Relaxed structures: Fm-3m Cu(100) on Fm-3m SrTe(100)

17 cells of Cu(100) on 5 of SrTe(100), with [053] along [01-3]; the film is strained by +1.5% and +1.5% in the plane and −2.2% along its normal. The learned potential PET-MAD placed the film on the substrate, for up to three pairs of terminations. DFT then relaxed up to 6 Å on each side of the interface, with the rest of the substrate held and the rest of the film rigid, and the same atoms of each slab alone.

The interface (Cu119Sr30Te30), relaxed in r2SCAN+rVV10:
179
Lattice="4.723 9.446 0 -9.446 4.723 0 0 0 43.2" pbc="T T F"
Te -9.442 4.727 6.795
Te -4.719 4.727 6.795
Te 0.004 4.727 6.795
Te -4.719 9.45 6.795
Te 0.004 9.45 6.795
Sr -2.355 2.364 6.922
Sr -7.078 7.087 6.922
Sr -2.355 7.087 6.922
Sr 2.368 7.087 6.922
Sr -2.355 11.81 6.922
Sr -9.439 4.728 10.137
Sr -4.716 4.728 10.137
Sr 0.007 4.728 10.137
Sr -4.716 9.45 10.137
Sr 0.007 9.45 10.137
Te -2.358 2.365 10.18
Te -7.081 7.089 10.18
Te -2.358 7.089 10.18
Te 2.365 7.089 10.18
Te -2.358 11.812 10.18
Te 0 0 13.487
Sr -2.361 2.361 13.487
Te -4.723 4.723 13.487
Te 0 4.723 13.487
Sr -7.085 7.085 13.487
Sr -2.361 7.085 13.487
Sr 2.361 7.085 13.487
Te -4.723 9.446 13.487
Te 0 9.446 13.487
Sr -2.362 11.808 13.487
Sr 0 0 16.827
Te -2.361 2.361 16.827
Sr -4.723 4.723 16.827
Sr 0 4.723 16.827
Te -7.085 7.085 16.827
Te -2.361 7.085 16.827
Te 2.361 7.085 16.827
Sr -4.723 9.446 16.827
Sr 0 9.446 16.827
Te -2.362 11.808 16.827
Sr -2.358 2.364 20.143
Te -4.731 4.715 20.139
Te 0 4.723 20.125
Sr -7.087 7.087 20.139
Sr -2.358 7.081 20.145
Sr 2.359 7.081 20.142
Te -4.712 9.453 20.141
Te -0.008 9.455 20.14
Te -4.716 14.159 20.14
Sr -2.362 11.808 20.184
Sr -0.008 0.026 23.434
Sr -4.697 4.731 23.431
Sr 0.004 4.718 23.433
Sr -4.75 9.439 23.436
Sr 0.006 9.42 23.432
Te -2.349 2.358 23.473
Te -7.08 7.095 23.455
Te -2.362 7.067 23.482
Te 2.346 7.087 23.466
Te -2.361 11.81 23.775
Cu -3.086 2.84 26.003
Cu -7.504 6.399 26
Cu 3.109 6.707 26.002
Cu -1.925 7.87 26.004
Cu -0.584 2.279 26.088
Cu -5.585 3.406 26.147
Cu -2.48 5.369 26.076
Cu 0.607 7.263 26.085
Cu -6.942 8.902 26.098
Cu -1.354 10.369 26.133
Cu -3.839 10.862 26.132
Cu -3.344 13.346 26.145
Cu -4.999 5.898 26.244
Cu 1.14 9.781 26.244
Cu 0.013 4.771 26.315
Cu -4.43 8.371 26.258
Cu 3.613 9.211 26.255
Cu 0.99 3.197 27.844
Cu -1.565 3.795 27.84
Cu -3.996 4.337 27.804
Cu -8.995 5.488 27.81
Cu 1.585 5.754 27.846
Cu -0.968 6.347 27.841
Cu -0.426 8.783 27.802
Cu -5.424 9.937 27.809
Cu -2.074 1.337 27.883
Cu -6.554 4.918 27.855
Cu -3.425 6.854 27.881
Cu -5.999 7.408 27.883
Cu 2.096 8.209 27.88
Cu -2.867 9.352 27.853
Cu 0.156 11.336 27.854
Cu -2.35 11.855 27.918
Cu -4.855 12.373 27.854
Cu -0.541 2.278 29.614
Cu -3.052 2.834 29.63
Cu -5.54 3.404 29.618
Cu 0.011 4.772 29.588
Cu -2.484 5.324 29.614
Cu -4.981 5.874 29.605
Cu -7.495 6.433 29.633
Cu 3.074 6.713 29.632
Cu 0.562 7.271 29.614
Cu -1.927 7.835 29.629
Cu -4.441 8.393 29.603
Cu -6.938 8.944 29.614
Cu 3.632 9.225 29.604
Cu 1.113 9.765 29.604
Cu -1.356 10.324 29.619
Cu -3.881 10.864 29.62
Cu -3.343 13.388 29.619
Cu -2.072 1.3 31.376
Cu 0.984 3.244 31.376
Cu -1.516 3.8 31.376
Cu -4.017 4.356 31.376
Cu -6.517 4.912 31.376
Cu -9.018 5.467 31.376
Cu 1.54 5.745 31.376
Cu -0.961 6.301 31.376
Cu -3.461 6.856 31.376
Cu -5.962 7.412 31.376
Cu 2.095 8.245 31.376
Cu -0.405 8.801 31.376
Cu -2.906 9.357 31.376
Cu -5.406 9.912 31.376
Cu 0.15 11.301 31.376
Cu -2.35 11.857 31.376
Cu -4.85 12.413 31.376
Cu -0.544 2.272 33.09
Cu -3.044 2.828 33.09
Cu -5.545 3.384 33.09
Cu 0.012 4.773 33.09
Cu -2.489 5.328 33.09
Cu -4.989 5.884 33.09
Cu -7.49 6.44 33.09
Cu 3.068 6.718 33.09
Cu 0.567 7.273 33.09
Cu -1.933 7.829 33.09
Cu -4.434 8.384 33.09
Cu -6.934 8.94 33.09
Cu 3.623 9.218 33.09
Cu 1.123 9.774 33.09
Cu -1.378 10.329 33.09
Cu -3.878 10.885 33.09
Cu -3.322 13.385 33.09
Cu -2.074 1.298 34.834
Cu 0.983 3.243 34.834
Cu -1.518 3.798 34.834
Cu -4.018 4.354 34.834
Cu -6.519 4.91 34.834
Cu -9.019 5.465 34.834
Cu 1.538 5.743 34.834
Cu -0.962 6.299 34.834
Cu -3.463 6.854 34.834
Cu -5.963 7.41 34.834
Cu 2.094 8.243 34.834
Cu -0.407 8.799 34.834
Cu -2.907 9.355 34.834
Cu -5.407 9.91 34.834
Cu 0.149 11.299 34.834
Cu -2.351 11.855 34.834
Cu -4.852 12.411 34.834
Cu -0.545 2.269 36.514
Cu -3.045 2.825 36.514
Cu -5.545 3.381 36.514
Cu 0.011 4.77 36.514
Cu -2.489 5.326 36.514
Cu -4.99 5.881 36.514
Cu -7.49 6.437 36.514
Cu 3.067 6.715 36.514
Cu 0.567 7.27 36.514
Cu -1.934 7.826 36.514
Cu -4.434 8.382 36.514
Cu -6.934 8.937 36.514
Cu 3.623 9.215 36.514
Cu 1.122 9.771 36.514
Cu -1.378 10.326 36.514
Cu -3.879 10.882 36.514
Cu -3.323 13.383 36.514

The strained slab of Fm-3m Cu(100) alone (Cu119), relaxed in r2SCAN+rVV10:
119
Lattice="4.723 9.446 0 -9.446 4.723 0 0 0 24" pbc="T T F"
Cu -0.547 2.264 6.799
Cu -3.048 2.82 6.798
Cu -5.548 3.376 6.799
Cu 0.008 4.765 6.799
Cu -2.493 5.321 6.798
Cu -4.993 5.877 6.799
Cu -7.493 6.433 6.799
Cu 3.064 6.71 6.798
Cu 0.563 7.266 6.799
Cu -1.937 7.822 6.799
Cu -4.437 8.377 6.799
Cu -6.938 8.932 6.799
Cu 3.62 9.21 6.799
Cu 1.119 9.765 6.799
Cu -1.381 10.322 6.799
Cu -3.881 10.878 6.799
Cu -3.325 13.378 6.799
Cu -2.076 1.292 8.487
Cu 0.98 3.238 8.488
Cu -1.521 3.793 8.487
Cu -4.02 4.349 8.487
Cu -6.521 4.904 8.488
Cu -9.021 5.46 8.488
Cu 1.536 5.738 8.487
Cu -0.964 6.293 8.487
Cu -3.465 6.849 8.487
Cu -5.965 7.405 8.488
Cu 2.092 8.238 8.487
Cu -0.409 8.794 8.488
Cu -2.909 9.35 8.487
Cu -5.41 9.905 8.487
Cu 0.147 11.294 8.488
Cu -2.353 11.85 8.487
Cu -4.854 12.405 8.487
Cu -0.548 2.265 10.248
Cu -3.048 2.821 10.248
Cu -5.548 3.377 10.248
Cu 0.008 4.765 10.248
Cu -2.492 5.321 10.248
Cu -4.992 5.877 10.248
Cu -7.493 6.432 10.248
Cu 3.064 6.71 10.248
Cu 0.564 7.266 10.248
Cu -1.937 7.821 10.248
Cu -4.437 8.378 10.248
Cu -6.938 8.933 10.248
Cu 3.62 9.21 10.248
Cu 1.119 9.766 10.248
Cu -1.381 10.322 10.248
Cu -3.882 10.878 10.248
Cu -3.326 13.378 10.248
Cu -2.076 1.293 12.002
Cu 0.981 3.237 12.002
Cu -1.52 3.793 12.002
Cu -4.02 4.349 12.002
Cu -6.521 4.904 12.002
Cu -9.021 5.46 12.002
Cu 1.536 5.738 12.002
Cu -0.964 6.294 12.002
Cu -3.465 6.849 12.002
Cu -5.965 7.405 12.002
Cu 2.092 8.238 12.002
Cu -0.409 8.794 12.002
Cu -2.909 9.35 12.002
Cu -5.409 9.905 12.002
Cu 0.147 11.294 12.002
Cu -2.353 11.85 12.002
Cu -4.854 12.406 12.002
Cu -0.547 2.265 13.715
Cu -3.048 2.821 13.715
Cu -5.548 3.377 13.715
Cu 0.008 4.766 13.715
Cu -2.492 5.321 13.715
Cu -4.992 5.877 13.715
Cu -7.493 6.433 13.715
Cu 3.064 6.71 13.715
Cu 0.564 7.266 13.715
Cu -1.936 7.822 13.715
Cu -4.437 8.377 13.715
Cu -6.937 8.933 13.715
Cu 3.62 9.211 13.715
Cu 1.12 9.767 13.715
Cu -1.381 10.322 13.715
Cu -3.881 10.878 13.715
Cu -3.325 13.378 13.715
Cu -2.077 1.291 15.459
Cu 0.979 3.235 15.459
Cu -1.521 3.791 15.459
Cu -4.022 4.347 15.459
Cu -6.522 4.902 15.459
Cu -9.022 5.458 15.459
Cu 1.535 5.736 15.459
Cu -0.965 6.292 15.459
Cu -3.466 6.847 15.459
Cu -5.966 7.403 15.459
Cu 2.091 8.236 15.459
Cu -0.41 8.792 15.459
Cu -2.91 9.348 15.459
Cu -5.411 9.903 15.459
Cu 0.146 11.292 15.459
Cu -2.355 11.848 15.459
Cu -4.855 12.404 15.459
Cu -0.548 2.262 17.139
Cu -3.048 2.818 17.139
Cu -5.549 3.374 17.139
Cu 0.008 4.763 17.139
Cu -2.493 5.319 17.139
Cu -4.993 5.874 17.139
Cu -7.494 6.43 17.139
Cu 3.064 6.708 17.139
Cu 0.563 7.263 17.139
Cu -1.937 7.819 17.139
Cu -4.437 8.375 17.139
Cu -6.938 8.93 17.139
Cu 3.619 9.208 17.139
Cu 1.119 9.764 17.139
Cu -1.381 10.319 17.139
Cu -3.882 10.875 17.139
Cu -3.326 13.375 17.139
